Relaxed structures from a DFT study of S substituting for Al at the Σ3 (111)[1-10] symmetric tilt grain boundary in CsCl-type NiAl

They can include metastable forms and reference structures, such as a clean host or a free molecule. Learned potentials proposed many of the starting structures, and made any amorphous part.

A periodic cell (63 Al, 64 Ni and 1 S atoms), relaxed in r2SCAN with the first 20 atoms held:
128
Lattice="8.0999 0 0 4.05 7.0148 0 0 0 27.1272" pbc="T T T"
Al 1.012 0.585 0
Al 5.062 0.585 0
Al 3.037 4.092 0
Al 7.087 4.092 0
Ni 5.062 2.923 1.181
Ni 9.112 2.923 1.181
Ni 7.087 6.43 1.181
Ni 11.137 6.43 1.181
Al 3.037 1.754 1.759
Al 7.087 1.754 1.759
Al 5.062 5.261 1.759
Al 9.112 5.261 1.759
Al 3.037 1.754 25.368
Al 7.087 1.754 25.368
Al 5.062 5.261 25.368
Al 9.112 5.261 25.368
Ni 5.062 2.923 25.946
Ni 9.112 2.923 25.946
Ni 7.087 6.43 25.946
Ni 11.137 6.43 25.946
Ni 1.013 0.585 2.579
Ni 5.062 0.585 2.579
Ni 3.038 4.092 2.579
Ni 7.088 4.093 2.581
Al 5.067 2.926 3.524
Al 9.115 2.926 3.524
Al 7.091 6.431 3.524
Al 11.141 6.432 3.518
Ni 3.042 1.757 4.285
Ni 7.093 1.756 4.284
Ni 5.066 5.265 4.284
Ni 9.117 5.264 4.283
Al 1.02 0.589 5.105
Al 5.065 0.59 5.105
Al 3.043 4.092 5.105
Al 7.093 4.095 5.119
Ni 5.063 2.923 5.98
Ni 9.126 2.923 5.979
Ni 7.095 6.442 5.979
Ni 11.144 6.434 5.963
Al 3.044 1.758 6.8
Al 7.094 1.765 6.765
Al 5.075 5.262 6.765
Al 9.113 5.261 6.765
Ni 1.014 0.586 7.567
Ni 5.076 0.585 7.566
Ni 3.044 4.104 7.566
Ni 7.094 4.096 7.611
Al 5.059 2.921 8.448
Al 9.13 2.921 8.448
Al 7.095 6.447 8.448
Al 11.145 6.435 8.418
Ni 7.095 1.768 9.237
Ni 5.079 5.261 9.237
Ni 9.112 5.261 9.235
Ni 3.045 1.759 9.418
Al 0.957 0.553 10
Al 5.136 0.552 9.999
Al 3.046 4.172 9.999
Al 7.097 4.098 10.053
Ni 5.052 2.917 11.001
Ni 9.146 2.917 11.003
Ni 11.149 6.437 10.993
Ni 7.098 6.463 11.003
S 3.051 1.762 11.615
Al 7.098 1.753 11.803
Al 5.067 5.272 11.803
Al 9.131 5.272 11.803
Ni 1.11 0.641 12.356
Ni 4.985 0.643 12.355
Ni 3.049 3.996 12.355
Ni 7.099 4.099 12.389
Al 11.149 6.437 13.548
Al 5.13 2.962 13.623
Al 9.067 2.961 13.623
Al 7.098 6.372 13.623
Ni 1.014 0.586 14.733
Ni 5.086 0.585 14.733
Ni 3.049 4.113 14.733
Ni 7.099 4.099 14.788
Al 3.049 1.761 15.281
Al 7.099 1.759 15.36
Al 5.072 5.269 15.36
Al 9.125 5.269 15.361
Ni 11.149 6.437 16.129
Ni 5.068 2.926 16.169
Ni 9.13 2.926 16.169
Ni 7.099 6.444 16.169
Al 1.017 0.587 17.088
Al 5.075 0.587 17.088
Al 3.045 4.102 17.088
Al 7.096 4.097 17.115
Ni 3.045 1.759 17.819
Ni 7.095 1.754 17.879
Ni 5.066 5.268 17.879
Ni 9.123 5.268 17.88
Al 5.064 2.924 18.686
Al 9.124 2.924 18.686
Al 7.094 6.44 18.686
Al 11.144 6.434 18.684
Ni 1.015 0.587 19.544
Ni 5.07 0.587 19.543
Ni 3.043 4.098 19.543
Ni 7.093 4.095 19.555
Al 3.043 1.757 20.34
Al 7.093 1.757 20.357
Al 5.067 5.265 20.357
Al 9.119 5.265 20.356
Ni 5.067 2.926 21.154
Ni 9.12 2.926 21.154
Ni 7.093 6.436 21.154
Ni 11.143 6.434 21.162
Al 1.018 0.588 22.017
Al 5.066 0.588 22.017
Al 3.042 4.094 22.017
Al 7.092 4.095 22.02
Ni 3.041 1.756 22.836
Ni 7.092 1.755 22.843
Ni 5.066 5.264 22.843
Ni 9.117 5.264 22.842
Al 5.064 2.924 23.605
Al 9.116 2.925 23.605
Al 7.091 6.433 23.605
Al 11.14 6.432 23.607
Ni 1.013 0.585 24.547
Ni 5.063 0.585 24.547
Ni 3.038 4.093 24.547
Ni 7.088 4.092 24.547

A periodic cell (63 Al, 64 Ni and 1 S atoms), relaxed in r2SCAN with the first 20 atoms held:
128
Lattice="8.0999 0 0 4.05 7.0148 0 0 0 27.1272" pbc="T T T"
Al 1.012 0.585 0
Al 5.062 0.585 0
Al 3.037 4.092 0
Al 7.087 4.092 0
Ni 5.062 2.923 1.181
Ni 9.112 2.923 1.181
Ni 7.087 6.43 1.181
Ni 11.137 6.43 1.181
Al 3.037 1.754 1.759
Al 7.087 1.754 1.759
Al 5.062 5.261 1.759
Al 9.112 5.261 1.759
Al 3.037 1.754 25.368
Al 7.087 1.754 25.368
Al 5.062 5.261 25.368
Al 9.112 5.261 25.368
Ni 5.062 2.923 25.946
Ni 9.112 2.923 25.946
Ni 7.087 6.43 25.946
Ni 11.137 6.43 25.946
Ni 1.013 0.585 2.58
Ni 5.062 0.584 2.577
Ni 3.037 4.092 2.577
Ni 7.088 4.093 2.577
Al 5.065 2.925 3.513
Al 9.114 2.923 3.519
Al 7.088 6.432 3.519
Al 11.14 6.432 3.519
Ni 3.04 1.756 4.278
Ni 7.09 1.755 4.28
Ni 5.065 5.263 4.28
Ni 9.114 5.263 4.276
Al 1.016 0.587 5.109
Al 5.065 0.584 5.1
Al 3.038 4.095 5.1
Al 7.093 4.095 5.1
Ni 5.066 2.926 5.948
Ni 9.116 2.928 5.968
Ni 7.094 6.431 5.968
Ni 11.138 6.431 5.968
Al 3.039 1.755 6.757
Al 7.092 1.755 6.758
Al 5.066 5.265 6.758
Al 9.116 5.263 6.775
Ni 1.016 0.587 7.591
Ni 5.066 0.583 7.563
Ni 3.037 4.096 7.563
Ni 7.093 4.096 7.564
Al 5.066 2.925 8.4
Al 9.116 2.933 8.44
Al 7.097 6.429 8.44
Al 11.135 6.429 8.44
Ni 3.042 1.757 9.219
Ni 7.09 1.758 9.221
Ni 5.067 5.262 9.221
Ni 9.116 5.264 9.289
Al 1.016 0.587 10.026
Al 5.067 0.576 10.015
Al 3.032 4.101 10.015
Al 7.102 4.101 10.019
Ni 5.07 2.927 10.869
Ni 9.119 2.949 10.993
Ni 7.113 6.424 10.993
Ni 11.124 6.423 10.995
Al 3.001 1.733 11.709
Al 7.135 1.734 11.713
Al 5.069 5.312 11.713
Al 9.116 5.264 11.856
Ni 1.018 0.588 12.387
Ni 5.067 0.653 12.38
Ni 3.098 4.062 12.38
Ni 7.036 4.062 12.387
S 5.05 2.916 13.119
Al 9.12 2.908 13.576
Al 7.078 6.445 13.576
Al 11.165 6.446 13.576
Ni 1.024 0.592 14.761
Ni 5.075 0.567 14.76
Ni 3.028 4.112 14.76
Ni 7.141 4.123 14.764
Al 9.132 5.273 15.332
Al 3.057 1.765 15.387
Al 7.092 1.771 15.384
Al 5.079 5.258 15.384
Ni 9.127 2.933 16.169
Ni 7.104 6.439 16.169
Ni 11.152 6.439 16.166
Ni 5.075 2.931 16.276
Al 1.023 0.591 17.103
Al 5.075 0.593 17.103
Al 3.05 4.099 17.103
Al 7.098 4.098 17.104
Ni 3.047 1.76 17.901
Ni 7.098 1.76 17.902
Ni 5.073 5.268 17.902
Ni 9.124 5.268 17.853
Al 5.071 2.928 18.721
Al 9.122 2.932 18.693
Al 7.1 6.434 18.693
Al 11.144 6.434 18.692
Ni 1.02 0.59 19.545
Ni 5.07 0.586 19.556
Ni 3.042 4.099 19.556
Ni 7.098 4.098 19.557
Al 3.044 1.758 20.371
Al 7.096 1.758 20.37
Al 5.07 5.267 20.37
Al 9.12 5.266 20.356
Ni 5.07 2.928 21.173
Ni 9.12 2.93 21.163
Ni 7.097 6.433 21.163
Ni 11.142 6.433 21.163
Al 1.019 0.589 22.021
Al 5.068 0.588 22.025
Al 3.043 4.096 22.025
Al 7.094 4.096 22.026
Ni 9.118 5.265 22.844
Ni 3.042 1.757 22.851
Ni 7.093 1.756 22.851
Ni 5.067 5.265 22.851
Al 5.067 2.926 23.612
Al 9.116 2.926 23.609
Al 7.092 6.432 23.609
Al 11.141 6.433 23.609
Ni 1.013 0.585 24.546
Ni 5.063 0.585 24.549
Ni 3.038 4.093 24.549
Ni 7.089 4.093 24.549

A periodic cell (63 Al, 64 Ni and 1 S atoms), relaxed in r2SCAN with the first 20 atoms held:
128
Lattice="8.0999 0 0 4.05 7.0148 0 0 0 27.1272" pbc="T T T"
Al 1.012 0.585 0
Al 5.062 0.585 0
Al 3.037 4.092 0
Al 7.087 4.092 0
Ni 5.062 2.923 1.181
Ni 9.112 2.923 1.181
Ni 7.087 6.43 1.181
Ni 11.137 6.43 1.181
Al 3.037 1.754 1.759
Al 7.087 1.754 1.759
Al 5.062 5.261 1.759
Al 9.112 5.261 1.759
Al 3.037 1.754 25.368
Al 7.087 1.754 25.368
Al 5.062 5.261 25.368
Al 9.112 5.261 25.368
Ni 5.062 2.923 25.946
Ni 9.112 2.923 25.946
Ni 7.087 6.43 25.946
Ni 11.137 6.43 25.946
Ni 1.01 0.586 2.588
Ni 5.06 0.584 2.581
Ni 3.034 4.093 2.582
Ni 7.086 4.092 2.584
Al 5.059 2.927 3.527
Al 9.11 2.924 3.529
Al 7.08 6.436 3.526
Al 11.136 6.433 3.525
Ni 3.03 1.758 4.302
Ni 7.09 1.751 4.292
Ni 5.057 5.271 4.3
Ni 9.103 5.267 4.273
Al 1.009 0.593 5.149
Al 5.056 0.59 5.108
Al 3.03 4.098 5.111
Al 7.081 4.095 5.112
Ni 5.049 2.928 5.98
Ni 9.112 2.939 5.987
Ni 7.084 6.438 5.98
Ni 11.128 6.436 5.973
Al 3.021 1.762 6.796
Al 7.085 1.759 6.772
Al 5.051 5.271 6.778
Al 9.107 5.264 6.766
Ni 5.05 0.6 7.573
Ni 3.019 4.11 7.585
Ni 7.063 4.092 7.58
Ni 1 0.597 7.677
Al 7.153 6.391 8.413
Al 11.087 6.439 8.436
Al 5.021 2.927 8.457
Al 9.087 2.965 8.456
Ni 7.017 1.799 9.21
Ni 2.959 1.724 9.323
Ni 5.027 5.274 9.262
Ni 9.12 5.267 9.297
S 1.315 0.325 10.032
Al 5.086 0.604 10.042
Al 3.045 4.09 10.049
Al 7.098 4.086 10.044
Ni 5.08 2.944 10.991
Ni 9.153 2.996 11.016
Ni 7.162 6.442 11.032
Ni 11.158 6.427 10.988
Al 7.096 1.793 11.771
Al 9.162 5.283 11.822
Al 3.113 1.805 11.909
Al 5.102 5.222 11.896
Ni 1.038 0.61 12.203
Ni 5.116 0.609 12.388
Ni 3.077 4.121 12.399
Ni 7.136 4.105 12.389
Al 5.127 2.924 13.59
Al 9.139 2.936 13.558
Al 7.143 6.434 13.572
Al 11.178 6.456 13.554
Ni 1.063 0.595 14.645
Ni 5.111 0.591 14.747
Ni 3.086 4.097 14.749
Ni 7.133 4.101 14.748
Al 3.081 1.761 15.321
Al 7.136 1.76 15.324
Al 5.104 5.273 15.316
Al 9.16 5.268 15.325
Ni 9.156 2.928 16.13
Ni 7.127 6.439 16.128
Ni 11.184 6.439 16.131
Ni 5.106 2.932 16.15
Al 1.049 0.592 17.041
Al 5.097 0.59 17.086
Al 3.072 4.099 17.087
Al 7.124 4.099 17.087
Ni 3.065 1.757 17.848
Ni 7.122 1.757 17.845
Ni 5.093 5.272 17.844
Ni 9.143 5.266 17.859
Al 5.091 2.928 18.674
Al 9.141 2.926 18.669
Al 7.114 6.436 18.668
Al 11.167 6.436 18.668
Ni 1.037 0.588 19.52
Ni 5.086 0.588 19.536
Ni 3.061 4.097 19.538
Ni 7.112 4.097 19.536
Al 3.06 1.758 20.34
Al 7.112 1.758 20.34
Al 5.086 5.266 20.339
Al 9.136 5.266 20.344
Ni 5.085 2.928 21.146
Ni 9.135 2.927 21.146
Ni 7.11 6.435 21.146
Ni 11.16 6.435 21.145
Al 1.03 0.588 22.005
Al 5.08 0.588 22.01
Al 3.055 4.096 22.01
Al 7.105 4.096 22.01
Ni 3.051 1.756 22.833
Ni 7.103 1.757 22.833
Ni 5.077 5.265 22.833
Ni 9.127 5.265 22.838
Al 5.073 2.925 23.601
Al 9.123 2.924 23.601
Al 7.097 6.433 23.601
Al 11.149 6.433 23.601
Ni 1.015 0.585 24.544
Ni 5.065 0.585 24.543
Ni 3.039 4.093 24.543
Ni 7.09 4.093 24.542

A slab (63 Al, 64 Ni and 1 S atoms), relaxed in r2SCAN with the first 20 atoms held:
128
Lattice="8.0999 0 0 4.05 7.0148 0 0 0 38.69" pbc="T T F"
Al 3.035 1.76 18.097
Al 7.085 1.76 18.097
Al 5.06 5.267 18.097
Al 9.11 5.267 18.097
Ni 5.06 2.929 18.69
Ni 9.11 2.929 18.69
Ni 7.085 6.436 18.69
Ni 11.135 6.436 18.69
Al 1.01 0.59 19.867
Al 5.06 0.59 19.867
Al 3.035 4.098 19.867
Al 7.085 4.098 19.867
Ni 5.06 2.929 21.057
Ni 9.11 2.929 21.057
Ni 7.085 6.436 21.057
Ni 11.135 6.436 21.057
Al 3.035 1.76 21.625
Al 7.085 1.76 21.625
Al 5.06 5.267 21.625
Al 9.11 5.267 21.625
Al 9.112 2.937 6.537
Al 7.094 6.434 6.538
Al 11.13 6.434 6.538
S 5.062 2.932 6.666
Ni 1.012 0.589 7.283
Ni 5.062 0.633 7.367
Ni 3.076 4.074 7.367
Ni 7.048 4.074 7.367
Al 9.112 5.266 7.999
Al 2.999 1.736 8.081
Al 7.124 1.736 8.081
Al 5.062 5.309 8.083
Ni 5.062 2.926 8.9
Ni 9.112 2.936 8.966
Ni 7.096 6.428 8.966
Ni 11.127 6.428 8.966
Al 1.012 0.589 9.763
Al 5.062 0.584 9.789
Al 3.032 4.099 9.79
Al 7.091 4.098 9.79
Ni 3.035 1.757 10.597
Ni 7.089 1.757 10.597
Ni 5.062 5.269 10.596
Ni 9.112 5.266 10.584
Al 5.061 2.928 11.409
Al 9.111 2.934 11.426
Al 7.091 6.433 11.428
Al 11.132 6.433 11.428
Ni 1.011 0.591 12.248
Ni 5.061 0.592 12.27
Ni 3.036 4.098 12.27
Ni 7.086 4.098 12.271
Al 3.036 1.759 13.083
Al 7.086 1.759 13.083
Al 5.061 5.268 13.084
Al 9.111 5.267 13.085
Ni 5.061 2.928 13.881
Ni 9.111 2.928 13.886
Ni 7.085 6.435 13.888
Ni 11.136 6.435 13.888
Al 1.01 0.589 14.745
Al 5.06 0.589 14.748
Al 3.035 4.097 14.747
Al 7.086 4.097 14.747
Ni 3.034 1.757 15.568
Ni 7.087 1.757 15.568
Ni 5.06 5.267 15.569
Ni 9.11 5.265 15.58
Al 5.06 2.927 16.34
Al 9.11 2.925 16.341
Al 7.083 6.436 16.342
Al 11.137 6.436 16.342
Ni 1.01 0.59 17.285
Ni 5.06 0.591 17.278
Ni 3.036 4.098 17.277
Ni 7.085 4.098 17.277
Ni 1.01 0.59 22.46
Ni 5.06 0.59 22.462
Ni 3.035 4.097 22.462
Ni 7.085 4.097 22.462
Al 5.06 2.926 23.397
Al 9.11 2.927 23.398
Al 7.085 6.434 23.397
Al 11.135 6.434 23.397
Ni 3.035 1.756 24.157
Ni 7.085 1.756 24.157
Ni 5.06 5.264 24.158
Ni 9.11 5.264 24.157
Al 1.01 0.587 24.991
Al 5.06 0.587 24.991
Al 3.035 4.094 24.991
Al 7.085 4.094 24.991
Ni 5.06 2.926 25.846
Ni 9.11 2.926 25.846
Ni 7.085 6.433 25.846
Ni 11.135 6.433 25.846
Al 3.035 1.756 26.654
Al 7.085 1.756 26.654
Al 5.06 5.263 26.654
Al 9.11 5.263 26.654
Ni 1.01 0.586 27.468
Ni 5.059 0.586 27.468
Ni 3.034 4.094 27.468
Ni 7.085 4.094 27.468
Al 5.059 2.925 28.331
Al 9.109 2.925 28.331
Al 7.084 6.433 28.331
Al 11.134 6.433 28.331
Ni 3.034 1.756 29.137
Ni 7.084 1.756 29.137
Ni 5.059 5.263 29.137
Ni 9.109 5.263 29.137
Al 1.009 0.587 29.917
Al 5.059 0.587 29.917
Al 3.034 4.094 29.917
Al 7.084 4.094 29.917
Ni 5.059 2.924 30.859
Ni 9.109 2.924 30.859
Ni 7.084 6.432 30.859
Ni 11.134 6.432 30.859
Al 3.034 1.755 31.674
Al 7.084 1.755 31.674
Al 5.059 5.263 31.674
Al 9.109 5.263 31.674
Ni 1.009 0.586 32.184
Ni 5.059 0.586 32.184
Ni 3.034 4.093 32.184
Ni 7.084 4.094 32.184

A slab (63 Al, 64 Ni and 1 S atoms), relaxed in r2SCAN with the first 20 atoms held:
128
Lattice="8.0999 0 0 4.05 7.0148 0 0 0 38.69" pbc="T T F"
Al 3.035 1.76 18.097
Al 7.085 1.76 18.097
Al 5.06 5.267 18.097
Al 9.11 5.267 18.097
Ni 5.06 2.929 18.69
Ni 9.11 2.929 18.69
Ni 7.085 6.436 18.69
Ni 11.135 6.436 18.69
Al 1.01 0.59 19.867
Al 5.06 0.59 19.867
Al 3.035 4.098 19.867
Al 7.085 4.098 19.867
Ni 5.06 2.929 21.057
Ni 9.11 2.929 21.057
Ni 7.085 6.436 21.057
Ni 11.135 6.436 21.057
Al 3.035 1.76 21.625
Al 7.085 1.76 21.625
Al 5.06 5.267 21.625
Al 9.11 5.267 21.625
Al 5.055 2.922 6.522
Al 9.105 2.922 6.522
Al 7.08 6.429 6.522
Al 11.13 6.429 6.522
Ni 1.005 0.58 7.366
Ni 5.055 0.58 7.366
Ni 3.03 4.088 7.366
Ni 7.08 4.088 7.366
Al 3.03 1.75 8.04
Al 7.08 1.75 8.04
Al 5.055 5.258 8.04
Al 9.105 5.258 8.04
Ni 5.055 2.919 8.955
Ni 9.105 2.919 8.955
Ni 7.08 6.426 8.955
Ni 11.13 6.426 8.955
Al 1.006 0.582 9.781
Al 5.056 0.582 9.781
Al 3.031 4.09 9.781
Al 7.081 4.09 9.781
Ni 3.031 1.753 10.591
Ni 7.081 1.753 10.591
Ni 5.056 5.26 10.591
Ni 9.106 5.26 10.591
Al 5.056 2.922 11.422
Al 9.106 2.922 11.422
Al 7.081 6.429 11.422
Al 11.131 6.429 11.422
Ni 1.006 0.587 12.27
Ni 5.057 0.587 12.27
Ni 3.032 4.094 12.27
Ni 7.082 4.094 12.27
Al 3.032 1.755 13.083
Al 7.082 1.755 13.083
Al 5.057 5.262 13.083
Al 9.107 5.262 13.083
Ni 5.057 2.923 13.886
Ni 9.107 2.923 13.886
Ni 7.082 6.431 13.886
Ni 11.132 6.43 13.887
Al 1.008 0.587 14.75
Al 5.058 0.587 14.75
Al 3.033 4.094 14.75
Al 7.083 4.094 14.75
Ni 3.033 1.756 15.568
Ni 7.083 1.756 15.569
Ni 5.058 5.264 15.568
Ni 9.108 5.264 15.568
Al 5.058 2.926 16.341
Al 9.109 2.926 16.341
Al 7.084 6.434 16.341
Al 11.134 6.434 16.342
Ni 1.01 0.59 17.282
Ni 5.059 0.59 17.282
Ni 3.035 4.097 17.282
Ni 7.085 4.097 17.281
Ni 1.009 0.589 22.459
Ni 5.062 0.589 22.459
Ni 3.035 4.099 22.459
Ni 7.085 4.097 22.461
Al 5.058 2.925 23.399
Al 9.112 2.925 23.399
Al 7.085 6.436 23.398
Al 11.135 6.433 23.398
Ni 3.035 1.757 24.159
Ni 7.085 1.756 24.157
Ni 5.06 5.263 24.158
Ni 9.109 5.263 24.158
Al 1.012 0.587 24.989
Al 5.058 0.587 24.989
Al 3.035 4.093 24.989
Al 7.085 4.094 24.986
Ni 11.135 6.433 25.848
Ni 5.062 2.926 25.852
Ni 9.108 2.926 25.852
Ni 7.085 6.43 25.852
Al 3.035 1.755 26.657
Al 7.085 1.754 26.652
Al 5.059 5.263 26.651
Al 9.111 5.263 26.652
Ni 1.006 0.583 27.465
Ni 5.064 0.584 27.465
Ni 3.035 4.098 27.465
Ni 7.085 4.093 27.454
Al 5.058 2.923 28.326
Al 9.112 2.923 28.326
Al 7.085 6.433 28.326
Al 11.135 6.431 28.345
Ni 3.035 1.754 29.131
Ni 7.085 1.761 29.13
Ni 5.066 5.258 29.13
Ni 9.105 5.258 29.131
Al 0.991 0.574 29.903
Al 5.078 0.574 29.903
Al 3.035 4.114 29.903
Al 7.085 4.092 29.925
Ni 5.066 2.925 30.798
Ni 9.103 2.924 30.799
Ni 7.084 6.421 30.799
Ni 11.133 6.428 30.972
Al 7.084 1.725 31.684
Al 5.034 5.272 31.685
Al 9.134 5.272 31.686
Ni 1.264 0.729 32.154
Ni 4.797 0.733 32.153
Ni 3.034 3.782 32.153
Ni 7.083 4.089 32.178
S 3.029 1.745 32.831

A slab (63 Al, 64 Ni and 1 S atoms), relaxed in r2SCAN with the first 20 atoms held:
128
Lattice="8.0999 0 0 4.05 7.0148 0 0 0 38.69" pbc="T T F"
Al 3.035 1.76 18.097
Al 7.085 1.76 18.097
Al 5.06 5.267 18.097
Al 9.11 5.267 18.097
Ni 5.06 2.929 18.69
Ni 9.11 2.929 18.69
Ni 7.085 6.436 18.69
Ni 11.135 6.436 18.69
Al 1.01 0.59 19.867
Al 5.06 0.59 19.867
Al 3.035 4.098 19.867
Al 7.085 4.098 19.867
Ni 5.06 2.929 21.057
Ni 9.11 2.929 21.057
Ni 7.085 6.436 21.057
Ni 11.135 6.436 21.057
Al 3.035 1.76 21.625
Al 7.085 1.76 21.625
Al 5.06 5.267 21.625
Al 9.11 5.267 21.625
S 4.527 0.894 5.331
Al 11.193 6.395 6.526
Al 4.814 2.879 6.563
Al 7 6.666 6.563
Al 1.782 2.475 6.727
Ni 0.918 0.504 7.443
Ni 5.219 0.493 7.403
Ni 3.057 4.209 7.443
Ni 6.98 4.152 7.396
Al 7.103 1.824 8.043
Al 9.057 5.211 8.043
Al 5.068 5.256 8.116
Ni 5.056 2.941 8.967
Ni 9.08 2.941 8.963
Ni 7.067 6.423 8.967
Ni 11.117 6.44 8.959
Al 1.019 0.609 9.801
Al 5.03 0.604 9.766
Al 3.02 4.076 9.801
Al 7.076 4.097 9.799
Ni 3.033 1.757 10.571
Ni 7.077 1.757 10.587
Ni 5.051 5.268 10.606
Ni 9.104 5.269 10.584
Al 5.057 2.926 11.425
Al 9.105 2.927 11.427
Al 7.083 6.435 11.425
Al 11.124 6.439 11.426
Ni 1.01 0.583 12.265
Ni 5.055 0.591 12.254
Ni 3.039 4.096 12.266
Ni 7.085 4.095 12.283
Al 3.03 1.759 13.067
Al 7.082 1.756 13.081
Al 5.058 5.265 13.092
Al 9.108 5.266 13.08
Ni 5.054 2.925 13.889
Ni 9.106 2.929 13.891
Ni 7.083 6.439 13.888
Ni 11.129 6.436 13.891
Al 1.005 0.589 14.748
Al 5.057 0.589 14.744
Al 3.031 4.098 14.749
Al 7.081 4.097 14.749
Ni 3.031 1.759 15.557
Ni 7.078 1.759 15.573
Ni 5.057 5.265 15.578
Ni 9.104 5.268 15.573
Al 5.053 2.926 16.342
Al 9.11 2.927 16.343
Al 7.082 6.439 16.342
Al 11.133 6.435 16.342
Ni 1.009 0.59 17.283
Ni 5.061 0.589 17.281
Ni 3.035 4.098 17.283
Ni 7.084 4.098 17.277
Ni 1.01 0.59 22.46
Ni 5.06 0.59 22.46
Ni 3.035 4.097 22.46
Ni 7.085 4.097 22.461
Al 5.06 2.926 23.397
Al 9.11 2.926 23.397
Al 7.085 6.434 23.397
Al 11.135 6.434 23.397
Ni 3.035 1.756 24.157
Ni 7.085 1.756 24.156
Ni 5.06 5.264 24.156
Ni 9.11 5.264 24.156
Al 1.01 0.587 24.99
Al 5.06 0.587 24.991
Al 3.035 4.094 24.99
Al 7.085 4.094 24.991
Ni 5.06 2.926 25.845
Ni 9.11 2.925 25.845
Ni 7.085 6.433 25.845
Ni 11.135 6.433 25.845
Al 3.035 1.755 26.653
Al 7.085 1.755 26.653
Al 5.06 5.263 26.653
Al 9.11 5.263 26.653
Ni 1.01 0.586 27.468
Ni 5.06 0.586 27.468
Ni 3.035 4.093 27.468
Ni 7.085 4.093 27.467
Al 5.06 2.925 28.331
Al 9.11 2.925 28.331
Al 7.085 6.432 28.331
Al 11.135 6.432 28.33
Ni 3.035 1.755 29.136
Ni 7.085 1.755 29.136
Ni 5.06 5.262 29.136
Ni 9.11 5.262 29.136
Al 1.01 0.586 29.916
Al 5.06 0.586 29.916
Al 3.035 4.093 29.916
Al 7.085 4.093 29.916
Ni 5.06 2.923 30.858
Ni 9.11 2.923 30.858
Ni 7.085 6.43 30.858
Ni 11.135 6.431 30.858
Al 3.035 1.754 31.673
Al 7.085 1.754 31.673
Al 5.06 5.261 31.673
Al 9.11 5.261 31.673
Ni 1.01 0.585 32.183
Ni 5.06 0.585 32.183
Ni 3.035 4.092 32.183
Ni 7.085 4.092 32.183

A slab (64 Al and 64 Ni atoms), relaxed in r2SCAN with the first 20 atoms held:
128
Lattice="8.0999 0 0 4.05 7.0148 0 0 0 38.69" pbc="T T F"
Al 3.035 1.76 18.097
Al 7.085 1.76 18.097
Al 5.06 5.267 18.097
Al 9.11 5.267 18.097
Ni 5.06 2.929 18.69
Ni 9.11 2.929 18.69
Ni 7.085 6.436 18.69
Ni 11.135 6.436 18.69
Al 1.01 0.59 19.867
Al 5.06 0.59 19.867
Al 3.035 4.098 19.867
Al 7.085 4.098 19.867
Ni 5.06 2.929 21.057
Ni 9.11 2.929 21.057
Ni 7.085 6.436 21.057
Ni 11.135 6.436 21.057
Al 3.035 1.76 21.625
Al 7.085 1.76 21.625
Al 5.06 5.267 21.625
Al 9.11 5.267 21.625
Al 5.064 2.923 6.524
Al 9.114 2.923 6.524
Al 7.089 6.431 6.524
Al 11.138 6.431 6.523
Ni 1.014 0.581 7.367
Ni 5.063 0.582 7.367
Ni 3.039 4.089 7.367
Ni 7.088 4.09 7.366
Al 3.038 1.752 8.041
Al 7.089 1.752 8.04
Al 5.064 5.259 8.041
Al 9.114 5.259 8.04
Ni 5.064 2.92 8.956
Ni 9.114 2.92 8.956
Ni 7.089 6.428 8.956
Ni 11.138 6.428 8.955
Al 1.013 0.584 9.781
Al 5.063 0.584 9.781
Al 3.038 4.091 9.781
Al 7.088 4.091 9.781
Ni 3.038 1.754 10.591
Ni 7.088 1.754 10.591
Ni 5.063 5.261 10.591
Ni 9.113 5.261 10.591
Al 5.063 2.923 11.422
Al 9.113 2.923 11.422
Al 7.088 6.43 11.422
Al 11.138 6.43 11.422
Ni 1.013 0.588 12.27
Ni 5.062 0.588 12.27
Ni 3.037 4.095 12.27
Ni 7.088 4.095 12.27
Al 3.037 1.756 13.083
Al 7.087 1.756 13.083
Al 5.062 5.263 13.083
Al 9.112 5.263 13.083
Ni 5.062 2.924 13.886
Ni 9.112 2.924 13.886
Ni 7.087 6.432 13.886
Ni 11.137 6.431 13.886
Al 1.012 0.587 14.75
Al 5.062 0.587 14.75
Al 3.037 4.095 14.75
Al 7.087 4.095 14.75
Ni 3.036 1.757 15.568
Ni 7.086 1.757 15.568
Ni 5.061 5.264 15.568
Ni 9.111 5.264 15.568
Al 5.061 2.927 16.341
Al 9.111 2.927 16.341
Al 7.086 6.434 16.341
Al 11.136 6.434 16.342
Ni 1.01 0.59 17.282
Ni 5.06 0.59 17.282
Ni 3.035 4.098 17.281
Ni 7.085 4.098 17.281
Ni 1.01 0.59 22.461
Ni 5.06 0.59 22.461
Ni 3.035 4.097 22.461
Ni 7.085 4.097 22.461
Al 5.06 2.926 23.397
Al 9.11 2.926 23.397
Al 7.085 6.434 23.397
Al 11.135 6.434 23.397
Ni 3.035 1.756 24.157
Ni 7.085 1.756 24.157
Ni 5.06 5.264 24.157
Ni 9.11 5.264 24.157
Al 1.01 0.587 24.991
Al 5.06 0.587 24.991
Al 3.035 4.094 24.991
Al 7.085 4.094 24.991
Ni 5.06 2.926 25.845
Ni 9.11 2.926 25.845
Ni 7.085 6.433 25.845
Ni 11.135 6.433 25.845
Al 3.035 1.755 26.654
Al 7.085 1.755 26.654
Al 5.06 5.263 26.654
Al 9.11 5.263 26.654
Ni 1.01 0.586 27.468
Ni 5.06 0.586 27.468
Ni 3.035 4.093 27.468
Ni 7.085 4.093 27.468
Al 5.06 2.925 28.331
Al 9.11 2.925 28.331
Al 7.085 6.432 28.331
Al 11.135 6.432 28.331
Ni 3.035 1.755 29.137
Ni 7.085 1.755 29.137
Ni 5.06 5.262 29.137
Ni 9.11 5.262 29.137
Al 1.01 0.586 29.916
Al 5.06 0.586 29.916
Al 3.035 4.093 29.916
Al 7.085 4.093 29.916
Ni 5.06 2.923 30.858
Ni 9.11 2.923 30.858
Ni 7.085 6.431 30.858
Ni 11.135 6.431 30.858
Al 3.035 1.754 31.673
Al 7.085 1.754 31.673
Al 5.06 5.262 31.673
Al 9.11 5.262 31.673
Ni 1.01 0.585 32.184
Ni 5.06 0.585 32.184
Ni 3.035 4.093 32.184
Ni 7.085 4.093 32.184
